Relaxed structures from a DFT study of the aqueous cleavage of the Si-O bond of Si(OH)F2-OSiH3 (a cluster model of SiO2) by HF2⁻; 2 further explicit waters

They can include metastable forms and fragments. Learned potentials proposed many of the starting structures.

The reactants' complex (4 F, 9 H, 4 O and 2 Si atoms, charge -1, singlet), relaxed in B3LYP-D4 in a continuum of water:
19
pbc="F F F"
O -0.427 1.804 -1.346
Si -0.79 1.796 0.209
F -2.219 1.13 0.486
F -0.982 3.322 0.651
O 0.258 1.081 1.178
Si 1.788 0.765 1.728
F 0.366 -0.347 -2.392
F 1.419 -1.52 -0.687
O -0.851 -2.177 0.731
O -2.071 -1.524 -1.757
H -0.1 0.962 -1.801
H 2.085 1.722 2.819
H 1.813 -0.617 2.248
H 2.761 0.941 0.628
H 0.972 -0.994 -1.468
H -0.989 -1.498 1.409
H 0.021 -1.961 0.338
H -1.266 -1.102 -2.121
H -1.789 -1.782 -0.854

The products' complex (4 F, 9 H, 4 O and 2 Si atoms, charge -1, singlet), relaxed in B3LYP-D4 in a continuum of water:
19
pbc="F F F"
O 1.071 -0.116 -0.871
Si 2.511 -0.393 -0.1
F 1.789 -1.46 1.009
F 3.522 -1.598 -0.568
O -1.301 -1.029 0.118
Si -1.468 -1.556 1.68
F 3.009 0.54 1.156
F 3.29 0.659 -1.172
O -0.027 2.288 -1.489
O -2.429 1.225 -0.733
H 0.47 1.446 -1.333
H -2.908 -1.639 2.037
H -0.801 -0.644 2.642
H -0.861 -2.902 1.754
H -1.612 1.705 -1.027
H 0.055 2.461 -2.439
H -2.8 1.767 -0.019
H 0.278 -0.555 -0.481
H -1.787 -0.199 -0.162

An intermediate (4 F, 9 H, 4 O and 2 Si atoms, charge -1, singlet), relaxed in B3LYP-D4 in a continuum of water:
19
pbc="F F F"
O 1.043 1.393 1.172
Si -0.629 1.307 1.252
F -1.402 1.389 2.696
F -0.76 2.994 1.101
O -1.55 1.066 -0.101
Si -2.169 -0.231 -0.906
F -0.469 -0.398 1.506
F 1.65 0.246 -2.816
O 1.008 -2.451 0.474
O 2.344 -0.288 -0.551
H 1.376 2.296 1.056
H -3.07 -1.023 -0.032
H -1.095 -1.111 -1.425
H -2.95 0.301 -2.048
H 0.401 -1.799 0.882
H 0.467 -2.912 -0.185
H 1.955 -1.157 -0.279
H 1.925 0.356 0.073
H 1.926 0.021 -1.868

An intermediate (4 F, 9 H, 4 O and 2 Si atoms, charge -1, singlet), relaxed in B3LYP-D4 in a continuum of water:
19
pbc="F F F"
O 1.706 -0.222 -0.325
Si 0.725 0.965 -1.138
F 2.035 1.744 -1.855
F 0.491 -0.091 -2.458
O -0.88 0.092 -0.401
Si -1.819 -1.05 -1.202
F 0.753 1.899 0.261
F -0.361 2.057 -1.848
O -1.076 0.066 2.158
O 1.5 -0.677 2.288
H 1.839 -1.023 -0.849
H -1.047 -2.281 -1.475
H -2.348 -0.465 -2.45
H -2.931 -1.362 -0.274
H 2.104 -0.068 2.738
H -0.128 -0.169 2.362
H 1.63 -0.503 1.311
H -0.977 0.139 0.619
H -1.215 0.948 2.536
